Relaxed structures: V6RhGa

Biaxial strain was applied to V6RhGa in the (110) plane. Positive strain is tensile. The atoms and the rest of the lattice relaxed, so that the only stress is the imposed one.

V6RhGa (Pm-3), relaxed in PBEsol (VASP):
{"group": "Pm-3", "cell": {"a": 4.719}, "sites": [["Ga", "1b", 0.5, 0.5, 0.5], ["Rh", "1a", 0, 0, 0], ["V", "6f", 0, 0.5, 0.2468]]}

V6RhGa (Pm-3), -0.75% biaxial strain in the (110) plane, relaxed in r2SCAN (VASP):
{"group": "P2/m", "cell": {"a": 4.75, "b": 4.716, "c": 4.75, "beta": 90.82}, "sites": [["Ga", "1h", 0.5, 0.5, 0.5], ["Rh", "1a", 0, 0, 0], ["V", "2k", 0, 0.2474, 0.5], ["V", "2m", 0.4999, 0, 0.2469], ["V", "2n", 0.2479, 0.5, 0.9989]]}

V6RhGa (Pm-3), -0.75% biaxial strain in the (110) plane, relaxed in PBEsol (VASP):
{"group": "P2/m", "cell": {"a": 4.717, "b": 4.683, "c": 4.717, "beta": 90.82}, "sites": [["Ga", "1h", 0.5, 0.5, 0.5], ["Rh", "1a", 0, 0, 0], ["V", "2k", 0, 0.2469, 0.5], ["V", "2m", 0.4999, 0, 0.7537], ["V", "2n", 0.2475, 0.5, 0.999]]}

V6RhGa (Pm-3), -1.5% biaxial strain in the (110) plane, relaxed in r2SCAN (VASP):
{"group": "P2/m", "cell": {"a": 4.748, "b": 4.68, "c": 4.749, "beta": 91.65}, "sites": [["Ga", "1h", 0.5, 0.5, 0.5], ["Rh", "1a", 0, 0, 0], ["V", "2k", 0, 0.2475, 0.5], ["V", "2m", 0.4998, 0, 0.2465], ["V", "2n", 0.2486, 0.5, 0.9976]]}

V6RhGa (Pm-3), -1.5% biaxial strain in the (110) plane, relaxed in PBEsol (VASP):
{"group": "P2/m", "cell": {"a": 4.715, "b": 4.648, "c": 4.717, "beta": 91.65}, "sites": [["Ga", "1h", 0.5, 0.5, 0.5], ["Rh", "1a", 0, 0, 0], ["V", "2k", 0, 0.247, 0.5], ["V", "2m", 0.4999, 0, 0.7542], ["V", "2n", 0.2484, 0.5, 0.9977]]}

V6RhGa (Pm-3), -2.25% biaxial strain in the (110) plane, relaxed in r2SCAN (VASP):
{"group": "P2/m", "cell": {"a": 4.748, "b": 4.645, "c": 4.75, "beta": 92.49}, "sites": [["Ga", "1h", 0.5, 0.5, 0.5], ["Rh", "1a", 0, 0, 0], ["V", "2k", 0, 0.2475, 0.5], ["V", "2m", 0.4998, 0, 0.246], ["V", "2n", 0.2493, 0.5, 0.9961]]}

V6RhGa (Pm-3), -2.25% biaxial strain in the (110) plane, relaxed in PBEsol (VASP):
{"group": "P2/m", "cell": {"a": 4.715, "b": 4.612, "c": 4.718, "beta": 92.5}, "sites": [["Ga", "1h", 0.5, 0.5, 0.5], ["Rh", "1a", 0, 0, 0], ["V", "2k", 0, 0.2471, 0.5], ["V", "2m", 0.4998, 0, 0.7547], ["V", "2n", 0.2492, 0.5, 0.9962]]}

V6RhGa (Pm-3), -2.25% biaxial strain in the (110) plane, other dimensions held, relaxed in r2SCAN (VASP):
{"group": "P2/m", "cell": {"a": 4.698, "b": 4.645, "c": 4.698, "beta": 91.3}, "sites": [["Ga", "1h", 0.5, 0.5, 0.5], ["Rh", "1a", 0, 0, 0], ["V", "2k", 0, 0.2477, 0.5], ["V", "2m", 0.5, 0, 0.2469], ["V", "2n", 0.2486, 0.5, 0.9983]]}

V6RhGa (Pm-3), -2.25% biaxial strain in the (110) plane, other dimensions held, relaxed in PBEsol (VASP):
{"group": "P2/m", "cell": {"a": 4.666, "b": 4.612, "c": 4.666, "beta": 91.3}, "sites": [["Ga", "1h", 0.5, 0.5, 0.5], ["Rh", "1a", 0, 0, 0], ["V", "2k", 0, 0.2473, 0.5], ["V", "2m", 0.4997, 0, 0.7537], ["V", "2n", 0.2484, 0.5, 0.9983]]}
